Relaxed structures from a DFT study of a vacancy of P in InP (F-43m)

They can include metastable forms and reference structures, such as a clean host or a free molecule. Learned potentials proposed many of the starting structures, and made any amorphous part.

A periodic cell (In128P127, charge +3), relaxed in r2SCAN:
255
Lattice="-11.8135 11.8135 11.8135 11.8135 -11.8135 11.8135 11.8135 11.8135 -11.8135" pbc="T T T"
In 11.823 8.863 -8.85
In 8.865 11.819 -8.852
P 7.386 7.381 -7.375
P 13.292 7.381 -7.381
P 10.334 10.333 -7.385
In 5.905 5.908 -5.901
In 11.81 5.912 -5.907
In 8.862 8.86 -5.901
In 14.767 8.854 -5.905
In 5.906 11.816 -5.901
In 11.812 11.8 -5.908
In 8.845 14.766 -5.908
P 7.381 4.432 -4.428
P 13.285 4.438 -4.428
P 4.429 7.383 -4.43
P 10.336 7.383 -4.43
P 7.38 10.335 -4.432
P 13.286 10.329 -4.432
P 4.429 13.29 -4.43
P 10.32 13.274 -4.445
P 7.375 16.24 -4.432
In 11.812 2.967 -2.952
In 8.862 5.906 -2.959
In 14.767 5.912 -2.954
In 5.905 8.859 -2.959
In 11.81 8.854 -2.953
In 8.849 11.803 -2.951
In 5.9 14.764 -2.953
In 2.958 17.721 -2.954
In 17.732 2.983 -2.94
P 7.379 1.478 -1.475
P 13.284 1.483 -1.471
P 19.196 1.48 -1.476
P 4.427 4.426 -1.484
P 10.334 4.434 -1.475
P 16.241 4.438 -1.472
P 7.386 7.385 -1.484
P 13.291 7.386 -1.478
P 4.431 10.341 -1.485
P 10.338 10.339 -1.48
P 1.479 13.288 -1.475
P 7.384 13.292 -1.48
P 4.431 16.246 -1.479
P 1.484 19.195 -1.473
In 0.007 0.006 0.006
In 11.811 0.002 0.002
In 17.732 0.048 0.049
In 8.865 2.947 -0.007
In 2.951 2.953 -0.014
In 14.765 2.967 0.001
In 5.919 5.894 -0.03
In 11.822 5.904 -0.01
In 2.94 8.873 -0.03
In 8.86 8.862 -0.014
In 14.766 8.854 0.003
In 5.907 11.814 -0.014
In 11.807 11.806 0.006
In 2.95 14.777 -0.01
In 8.852 14.761 0.006
In 0.013 17.719 0.001
In 5.9 17.72 0.003
P 4.429 7.383 1.435
P 7.379 -1.475 1.479
P 13.284 -1.472 1.484
P 19.196 -1.476 1.481
P -1.477 1.477 1.477
P 4.414 1.461 1.461
P 10.336 1.476 1.477
P 16.227 1.493 1.493
P 1.471 4.425 1.47
P 7.383 4.43 1.473
P 13.287 4.434 1.479
P 19.193 4.428 1.475
P 10.352 7.399 1.461
P 1.476 10.337 1.473
P 7.388 10.342 1.47
P -1.478 13.291 1.476
P 4.445 13.306 1.461
P 1.479 16.242 1.479
P -1.462 19.182 1.493
P 1.474 22.147 1.475
In 8.865 -0.008 2.948
In 5.918 2.905 2.905
In 11.82 2.947 2.948
In 2.963 5.916 2.888
In 8.907 5.895 2.905
In -0.049 8.872 2.906
In 5.896 8.85 2.888
In 2.94 11.862 2.905
In -0.007 14.775 2.948
In 11.812 -2.952 2.967
In 17.732 -2.941 2.984
In 2.951 -0.014 2.953
In 14.765 0 2.967
In -0.003 2.951 2.952
In 17.722 2.963 2.964
In 14.772 5.906 2.951
In 11.826 8.861 2.953
In 8.861 11.815 2.952
In 5.907 14.781 2.953
In -2.954 17.719 2.967
In 2.952 17.726 2.951
P 7.38 -4.428 4.433
P 13.286 -4.428 4.438
P 4.427 -1.485 4.427
P 10.334 -1.475 4.434
P 16.241 -1.473 4.438
P 1.471 1.47 4.425
P 7.383 1.473 4.43
P 13.287 1.479 4.434
P 19.192 1.475 4.428
P -1.484 4.425 4.425
P 4.388 4.398 4.399
P 10.339 4.43 4.43
P 16.24 4.432 4.433
P 1.444 7.342 4.399
P 7.414 7.425 4.398
P 13.297 7.385 4.427
P -1.481 10.337 4.43
P 10.343 10.342 4.425
P 4.471 10.368 4.399
P -4.429 13.288 4.434
P 1.475 13.294 4.43
P 7.388 13.297 4.425
P -1.476 16.242 4.434
P 4.431 16.251 4.427
In 6.238 5.574 5.575
In 2.621 9.191 5.576
In 5.905 -5.901 5.908
In 11.81 -5.907 5.913
In 8.862 -2.959 5.907
In 14.767 -2.955 5.913
In 5.919 -0.03 5.894
In 11.823 -0.01 5.904
In 2.962 2.888 5.917
In 8.908 2.905 5.895
In 14.772 2.951 5.907
In -0.066 5.916 5.917
In 11.843 5.894 5.894
In 17.714 5.908 5.908
In -2.984 8.873 5.894
In 8.925 8.85 5.917
In -0.049 11.862 5.895
In 5.896 11.879 5.917
In -2.964 14.777 5.904
In 2.94 14.797 5.894
P 1.444 4.397 7.343
P 7.414 10.369 7.342
P 7.386 -7.376 7.382
P 13.291 -7.382 7.381
P 4.429 -4.43 7.384
P 10.336 -4.43 7.384
P 7.386 -1.485 7.386
P 13.291 -1.479 7.386
P 4.429 1.435 7.384
P 10.352 1.461 7.399
P 7.414 4.398 7.425
P 13.297 4.426 7.386
P -7.384 7.383 7.384
P -1.519 7.383 7.384
P 10.377 7.384 7.384
P -4.439 10.34 7.386
P 1.444 10.368 7.425
P -7.384 13.29 7.384
P -1.493 13.306 7.399
P 4.429 13.332 7.384
In 11.823 -8.85 8.863
In 8.862 -5.901 8.861
In 14.767 -5.906 8.855
In 5.905 -2.959 8.859
In 11.81 -2.953 8.854
In 2.94 -0.03 8.873
In 8.86 -0.014 8.862
In 14.766 0.003 8.854
In -0.049 2.905 8.873
In 5.896 2.888 8.851
In 11.826 2.953 8.862
In -2.984 5.894 8.873
In 8.925 5.917 8.851
In -0.066 8.85 8.851
In -5.913 8.859 8.859
In 11.843 8.873 8.873
In -8.855 11.816 8.861
In -2.968 11.814 8.862
In 2.962 11.879 8.851
In 8.907 11.862 8.873
In -5.907 14.764 8.855
In 2.619 5.572 9.194
In 6.239 9.193 9.193
P 10.334 -7.385 10.334
P 7.381 -4.432 10.335
P 13.286 -4.432 10.329
P 4.431 -1.485 10.341
P 10.338 -1.48 10.339
P 1.475 1.473 10.338
P 7.388 1.47 10.342
P -1.481 4.43 10.337
P 10.343 4.425 10.342
P -4.439 7.385 10.341
P -7.387 10.335 10.335
P -1.484 10.342 10.342
P 10.339 10.337 10.337
P 4.471 4.398 10.37
P 7.415 7.342 10.369
P 1.444 7.424 10.369
P 4.388 10.369 10.369
In 8.865 -8.853 11.82
In 5.906 -5.901 11.817
In 11.812 -5.908 11.8
In 8.85 -2.951 11.804
In 5.907 -0.014 11.814
In 11.807 0.006 11.806
In 8.861 2.951 11.816
In -8.855 8.86 11.816
In -2.968 8.861 11.814
In -5.905 11.804 11.804
In 2.94 2.905 11.862
In -0.049 5.894 11.862
In 5.896 5.917 11.879
In 2.962 8.85 11.879
In 8.908 8.872 11.862
P 4.429 -4.43 13.29
P 10.32 -4.445 13.275
P 1.479 -1.475 13.289
P 7.384 -1.48 13.292
P -1.478 1.476 13.291
P 4.445 1.461 13.306
P -4.429 4.434 13.289
P 1.475 4.43 13.294
P 7.388 4.425 13.297
P -7.384 7.383 13.29
P -1.493 7.399 13.306
P 4.429 7.383 13.332
In 8.846 -5.908 14.767
In 5.9 -2.953 14.764
In 2.95 -0.01 14.777
In 8.852 0.006 14.761
In -0.007 2.947 14.775
In 5.907 2.953 14.781
In -2.964 5.904 14.777
In 2.94 5.894 14.797
In -5.907 8.854 14.764
P 7.375 -4.432 16.24
P 4.432 -1.479 16.246
P 1.479 1.478 16.242
P -1.476 4.433 16.242
P 4.431 4.426 16.252
In 2.958 -2.955 17.722
In 0.013 0 17.719
In 5.9 0.003 17.72
In -2.954 2.967 17.719
In 2.952 2.95 17.726
P 1.484 -1.473 19.195
P -1.462 1.492 19.182
P 1.474 1.475 22.147

A periodic cell (In128P127, charge +3), relaxed in HSE06:
255
Lattice="-11.8044 11.8044 11.8044 11.8044 -11.8044 11.8044 11.8044 11.8044 -11.8044" pbc="T T T"
P 10.33 13.276 -10.33
In 8.866 11.775 -8.867
P 7.377 7.378 -7.378
P 13.279 7.378 -7.378
P 10.332 10.322 -7.376
P 7.377 13.239 -7.378
In 5.903 5.908 -5.904
In 11.807 5.908 -5.902
In 8.851 8.848 -5.904
In 14.752 8.854 -5.908
In 5.889 11.775 -5.89
In 11.804 11.791 -5.902
In 8.842 14.691 -5.914
In 5.557 17.362 -5.558
P 7.375 4.434 -4.423
P 4.429 7.38 -4.43
P 10.325 7.375 -4.43
P 16.227 7.376 -4.434
P 7.379 10.322 -4.423
P 4.425 13.276 -4.426
In 5.901 2.965 -2.951
In 2.962 5.9 -2.963
In 14.755 5.901 -2.965
In 11.792 8.856 -2.963
In 8.854 11.791 -2.951
In 11.811 2.96 -2.944
In 8.853 5.908 -2.949
In 5.901 8.848 -2.949
In 2.944 11.796 -2.944
In 5.889 14.704 -2.899
In 2.898 17.694 -2.899
P 7.362 1.494 -1.458
P 13.281 1.477 -1.475
P 4.425 4.43 -1.475
P 10.325 4.426 -1.477
P 16.226 4.423 -1.481
P 1.493 7.393 -1.494
P 7.377 7.378 -1.476
P 13.262 7.363 -1.494
P 4.429 10.33 -1.477
P 10.329 10.326 -1.475
P 1.474 13.279 -1.475
P 7.392 13.263 -1.458
P 4.425 16.23 -1.472
P 1.457 19.198 -1.458
In 20.67 2.899 -0.053
In 0.051 5.89 -0.052
In 14.703 8.866 -0.052
In 5.901 0 0.013
In 11.811 0.007 0.008
In 2.959 2.944 -0.007
In 8.856 2.963 0.011
In 14.754 2.95 -0.001
In 5.907 5.902 -0.003
In 11.79 5.901 0
In 2.964 8.854 -0.001
In 8.847 8.854 -0.003
In 0 11.806 -0.001
In 5.899 11.793 0.011
In 2.944 14.749 0.008
In -0.012 17.704 0.011
In 5.889 17.694 0.029
P 19.143 4.392 1.441
P 16.196 7.339 1.441
P -1.441 7.417 1.441
P 1.474 -1.474 1.478
P 7.375 -1.472 1.483
P 4.425 1.477 1.478
P 10.325 1.475 1.474
P 16.226 1.47 1.471
P 1.479 4.426 1.474
P 7.375 4.43 1.478
P 13.274 4.423 1.471
P 4.434 7.38 1.472
P 10.321 7.376 1.472
P 1.48 10.333 1.471
P 7.38 10.326 1.478
P 13.275 10.33 1.474
P -1.472 13.285 1.471
P 4.429 13.281 1.474
P 1.476 16.234 1.474
P -1.479 19.185 1.478
In -2.607 5.558 2.606
In 2.962 -0.011 2.948
In 14.755 -0.013 2.95
In 0.052 2.899 2.938
In 11.791 2.951 2.95
In 2.98 5.889 2.938
In 11.774 8.867 2.938
In 2.964 11.805 2.95
In 0 14.769 2.95
In 5.903 -2.952 2.956
In 11.807 -2.951 2.956
In 8.853 0.003 2.956
In 5.907 2.948 2.95
In 17.717 2.887 2.962
In 8.847 5.904 2.952
In 14.691 5.913 2.962
In 0.064 8.842 2.962
In 5.907 8.852 2.952
In 8.847 11.807 2.95
In -2.963 11.869 2.962
In 5.901 14.753 2.956
In -2.953 17.712 2.952
In 2.948 17.706 2.956
In 0.002 20.652 2.95
P 7.377 -4.426 4.426
P 13.279 -4.426 4.426
P 4.429 -1.478 4.429
P 10.325 -1.478 4.424
P 16.227 -1.483 4.424
P 1.493 1.458 4.442
P 7.377 1.476 4.426
P 13.262 1.458 4.411
P 4.434 4.423 4.428
P 10.321 4.423 4.424
P 16.196 4.392 4.387
P 1.516 7.378 4.426
P 7.377 7.378 4.426
P 13.238 7.378 4.426
P 4.434 10.333 4.424
P 10.321 10.333 4.428
P -1.441 10.364 4.387
P -4.427 13.321 4.426
P 1.493 13.298 4.411
P 7.377 13.28 4.426
P -1.472 16.239 4.424
P 4.429 16.234 4.424
P -1.441 4.392 4.465
In 8.851 -2.952 5.896
In 14.752 -2.956 5.902
In 5.901 0.003 5.896
In 11.792 -0.011 5.905
In 8.847 2.948 5.902
In 14.703 2.899 5.915
In 2.964 2.951 5.903
In 0.064 5.913 5.891
In 5.907 5.904 5.9
In 11.774 5.889 5.915
In 14.69 8.842 5.891
In 2.98 8.867 5.915
In 8.847 8.852 5.9
In 5.907 11.807 5.902
In 11.791 11.805 5.903
In -5.892 11.869 5.891
In 0.052 11.857 5.915
In -2.939 14.785 5.915
In 2.962 14.767 5.905
In 8.853 14.753 5.896
In -2.607 9.198 6.247
P 13.278 -7.374 7.379
P 10.332 -4.425 7.37
P 1.476 -1.479 7.379
P 7.379 -1.472 7.37
P 13.281 -1.474 7.374
P -1.472 1.47 7.382
P 4.429 1.475 7.379
P 10.33 1.477 7.374
P -4.388 4.392 7.412
P 1.48 4.423 7.382
P 7.38 4.43 7.374
P 13.275 4.426 7.379
P -1.441 7.339 7.412
P -7.413 7.417 7.412
P 4.434 7.376 7.381
P 10.321 7.38 7.381
P 1.479 10.33 7.379
P 7.375 10.326 7.374
P -4.466 10.364 7.412
P -7.383 13.286 7.382
P -1.475 13.284 7.379
P 4.425 13.279 7.374
P 1.474 16.23 7.374
P 7.375 16.228 7.37
In 8.866 -5.915 8.823
In 5.889 -2.938 8.823
In 11.804 -2.95 8.84
In 2.943 0.007 8.844
In 8.854 0 8.84
In 5.899 2.963 8.842
In 8.856 11.793 8.842
In 5.901 14.756 8.84
In 11.795 2.944 8.86
In 0 2.95 8.854
In -2.963 5.914 8.917
In 2.964 5.901 8.853
In 8.847 5.902 8.856
In -5.892 8.843 8.917
In 0.052 8.866 8.905
In 5.907 8.854 8.856
In 11.79 8.854 8.853
In -8.855 11.806 8.854
In 2.959 11.812 8.86
In -2.939 11.857 8.905
P 10.33 -7.379 10.324
P 7.377 -4.426 10.287
P 4.425 -1.474 10.324
P 10.333 -1.471 10.323
P 1.474 1.477 10.327
P 7.392 1.494 10.311
P -1.472 4.423 10.334
P 4.429 4.426 10.33
P 10.33 4.43 10.327
P 1.493 7.363 10.346
P 7.377 7.378 10.328
P -7.383 10.333 10.334
P -1.475 10.33 10.333
P 4.425 10.326 10.327
P 10.325 10.33 10.33
P -10.328 13.279 10.327
P 7.362 13.262 10.311
P -4.427 7.378 10.37
In 5.913 -5.891 11.74
In 8.842 -2.962 11.74
In -0.009 0.007 11.797
In 5.889 0.052 11.752
In -2.951 2.951 11.817
In 2.943 2.96 11.797
In 8.854 2.965 11.804
In 0 5.901 11.817
In 5.901 5.908 11.801
In 8.853 8.848 11.801
In -8.854 8.854 11.817
In -2.939 8.867 11.834
In 2.962 8.856 11.815
In -11.798 11.796 11.797
In 5.901 11.791 11.804
P 7.416 -1.441 13.245
P -1.475 1.475 13.283
P 4.425 1.48 13.278
P -4.425 4.423 13.287
P 1.476 4.426 13.283
P 7.379 4.434 13.276
P -7.382 7.38 13.287
P -1.472 7.376 13.287
P 4.429 7.375 13.283
P 1.474 10.326 13.278
P 7.375 10.322 13.276
In 5.557 -2.606 14.411
In 2.898 0.052 14.742
In 5.889 2.981 14.742
In -0.012 2.963 14.752
In -2.953 5.904 14.761
In 2.948 5.908 14.755
In 5.903 8.848 14.757
P 1.457 1.494 16.246
P -1.479 4.43 16.233
P 4.422 4.434 16.232
P 4.391 -1.441 16.27
In 2.95 2.965 17.707
In -5.901 5.904 17.701
In 0.002 5.902 17.701
P 1.47 -1.471 19.186
P -1.479 1.477 19.183
In 0.006 2.944 20.648

A periodic cell (In128P127, charge +1), relaxed in r2SCAN:
255
Lattice="-11.8135 11.8135 11.8135 11.8135 -11.8135 11.8135 11.8135 11.8135 -11.8135" pbc="T T T"
In 11.817 8.862 -8.861
In 8.864 11.818 -8.856
P 7.389 7.379 -7.376
P 10.338 10.336 -7.385
In 5.915 5.898 -5.898
In 8.865 8.86 -5.902
In 5.906 11.819 -5.902
P 19.193 4.432 -4.434
P 10.34 7.38 -4.431
P 7.383 10.337 -4.433
P 10.332 13.286 -4.441
In 17.715 2.959 -2.957
In 8.862 5.9 -2.957
In 14.761 5.908 -2.952
In 5.906 8.86 -2.957
In 11.816 8.857 -2.956
In 8.856 11.81 -2.953
In 5.903 14.77 -2.956
In 2.954 17.715 -2.952
P 19.193 1.478 -1.479
P 4.433 4.429 -1.485
P 10.338 4.423 -1.48
P 16.241 4.431 -1.477
P 7.384 7.38 -1.485
P 13.282 7.381 -1.471
P 4.426 10.337 -1.485
P 10.34 10.336 -1.483
P 7.382 13.294 -1.483
P 4.426 16.236 -1.471
P 1.477 19.195 -1.477
In 0.004 0.002 0
In 5.907 0.014 0.008
In 17.73 0.017 0.018
In 2.957 2.95 -0.01
In 8.856 2.957 0
In 14.76 2.952 -0.01
In 5.9 5.913 -0.005
In 11.799 5.905 0.007
In 2.959 8.853 -0.005
In 8.863 8.855 -0.011
In 14.766 8.857 -0.002
In 0.002 11.81 0
In 5.901 11.816 -0.01
In 11.811 11.809 0
In 2.951 14.753 0.008
In 8.854 14.765 0
In 5.903 17.72 -0.002
P 7.387 -1.47 1.474
P 13.286 -1.474 1.477
P 19.194 -1.479 1.482
P 4.434 1.499 1.491
P 10.335 1.478 1.474
P 16.233 1.478 1.478
P 22.148 1.475 1.473
P 1.468 4.422 1.454
P 7.376 4.437 1.475
P 13.283 4.425 1.474
P -1.456 7.387 1.49
P 4.429 7.383 1.479
P 10.314 7.379 1.491
P 1.483 10.329 1.474
P 7.39 10.344 1.454
P 13.289 10.335 1.474
P -1.476 13.289 1.474
P 4.425 13.267 1.491
P 1.471 16.237 1.474
P 7.381 16.243 1.474
P -1.476 19.187 1.478
In 2.957 0.002 2.947
In 0 2.955 2.943
In 2.935 5.889 2.932
In 14.765 5.904 2.946
In 5.923 8.877 2.933
In 11.81 8.855 2.946
In 8.858 11.812 2.943
In 5.901 14.764 2.946
In 2.95 17.719 2.947
In 11.809 -2.946 2.963
In 17.726 -2.947 2.979
In 8.853 0.014 2.957
In 14.758 0.003 2.963
In 5.902 2.993 2.978
In 11.799 2.96 2.956
In 17.721 2.957 2.953
In 8.821 5.911 2.978
In 0.037 8.856 2.977
In -2.941 11.807 2.956
In 2.956 11.775 2.978
In 0.006 14.753 2.956
In -2.951 17.713 2.963
P 7.382 -4.428 4.427
P 13.283 -4.426 4.437
P 4.43 -1.477 4.424
P 10.328 -1.466 4.431
P 16.238 -1.471 4.437
P 1.475 1.478 4.422
P 7.369 1.493 4.435
P 13.279 1.485 4.431
P 19.195 1.478 4.429
P -1.477 4.429 4.422
P 10.32 4.443 4.435
P 16.241 4.431 4.427
P 13.29 7.382 4.424
P -1.461 10.323 4.435
P 10.335 10.337 4.422
P -4.42 13.282 4.431
P 1.489 13.274 4.435
P 7.383 13.289 4.422
P -1.469 16.233 4.431
P 4.428 16.243 4.424
P 1.477 19.195 4.427
P 4.425 4.489 4.462
P 1.533 7.378 4.46
P 7.324 7.388 4.462
P 4.434 10.279 4.461
In 11.806 -5.907 5.911
In 2.957 -2.955 5.902
In 8.856 -2.952 5.906
In 14.757 -2.945 5.915
In 0.006 -0.003 5.903
In 5.905 -0.003 5.903
In 11.78 0.033 5.911
In 2.977 2.943 5.876
In -2.957 2.96 5.903
In 8.779 3.034 5.909
In 14.764 2.956 5.906
In -0.013 5.931 5.876
In 11.816 5.907 5.903
In 8.87 8.835 5.876
In -2.958 8.859 5.903
In 14.768 8.856 5.902
In 0.079 11.733 5.909
In -5.906 11.811 5.906
In 5.882 11.825 5.877
In 11.816 11.806 5.902
In -2.921 14.734 5.911
In 2.953 14.77 5.903
In 8.852 14.769 5.902
In 0.002 17.718 5.906
In 5.902 17.722 5.902
In 5.616 6.196 6.013
In 3.239 8.572 6.008
P 1.451 4.406 7.34
P 7.241 4.571 7.334
P 1.617 10.195 7.334
P 7.407 10.361 7.34
P 4.429 -4.43 7.385
P 10.332 -4.427 7.383
P 16.243 -4.43 7.379
P 1.479 -1.478 7.38
P 7.382 -1.474 7.383
P 13.269 -1.457 7.376
P 4.428 1.476 7.38
P 10.283 1.529 7.371
P 16.239 1.48 7.383
P -4.433 4.433 7.38
P 13.287 4.431 7.383
P -7.384 7.383 7.385
P -1.478 7.382 7.38
P 10.337 7.385 7.38
P -4.429 10.336 7.383
P 13.291 10.333 7.38
P -1.425 13.237 7.371
P -7.381 13.286 7.383
P 4.431 13.291 7.38
P -4.411 16.223 7.376
P 1.477 16.241 7.383
In 5.924 2.965 8.819
In 8.848 5.889 8.818
In 0.01 8.878 8.819
In 2.935 11.802 8.818
In 11.816 -8.857 8.86
In 8.856 -5.904 8.857
In 14.766 -5.907 8.857
In 5.911 -2.955 8.861
In 11.81 -2.947 8.856
In 2.957 -0.006 8.857
In 8.858 0.009 8.854
In 14.76 0.002 8.856
In -0.023 2.931 8.869
In 11.804 2.955 8.854
In -2.96 5.911 8.857
In -5.909 8.865 8.861
In 11.819 8.856 8.857
In -8.858 11.81 8.857
In -2.945 11.812 8.854
In 8.882 11.836 8.869
In -5.901 14.764 8.857
In 0.001 14.757 8.854
In 2.771 5.725 9.01
In 6.09 9.043 9.012
P 10.332 -7.383 10.331
P 7.389 -4.427 10.342
P 13.288 -4.427 10.329
P 4.431 -1.478 10.336
P 10.334 -1.47 10.333
P 1.479 1.475 10.334
P 7.376 1.493 10.323
P 13.282 1.479 10.333
P -1.48 4.433 10.334
P 4.456 4.425 10.343
P 10.32 4.437 10.323
P -4.432 7.385 10.336
P 1.471 7.41 10.343
P 7.388 7.356 10.344
P -7.381 10.344 10.343
P -1.462 10.33 10.323
P 4.402 10.342 10.343
P 10.338 10.334 10.334
P -4.424 13.288 10.333
P 1.483 13.274 10.323
In 8.861 -8.855 11.814
In 5.906 -5.904 11.811
In 11.809 -5.902 11.803
In 8.873 -2.952 11.821
In 5.911 0.001 11.804
In 2.942 2.937 11.831
In 8.862 2.951 11.808
In -0.017 5.896 11.831
In 11.811 5.901 11.804
In -8.858 8.86 11.811
In -2.953 8.866 11.804
In 8.877 8.871 11.832
In -0.003 11.816 11.807
In 5.896 5.917 11.852
In 2.963 8.85 11.853
P 7.382 -7.382 13.287
P 4.429 -4.43 13.288
P 7.389 -1.472 13.288
P -1.476 1.478 13.286
P 4.439 1.476 13.291
P 1.478 4.432 13.296
P 7.386 4.427 13.29
P -7.384 7.383 13.288
P -1.478 7.393 13.291
P 4.429 7.383 13.323
P -10.336 10.337 13.288
In 8.861 -5.902 14.76
In 5.907 -2.951 14.76
In 2.951 -0.004 14.766
In -0.005 2.949 14.771
In 5.913 2.95 14.776
In -2.958 5.905 14.766
In 2.946 5.9 14.792
In -5.905 8.861 14.76
P 7.382 -4.429 16.238
P 4.431 -1.477 16.24
P 1.477 1.475 16.242
P -1.479 4.431 16.242
P 4.434 4.424 16.251
In 5.904 -5.903 17.716
In 2.953 2.947 17.725
P -1.473 1.481 19.186
P 1.475 4.429 19.194
P 1.477 1.473 22.144
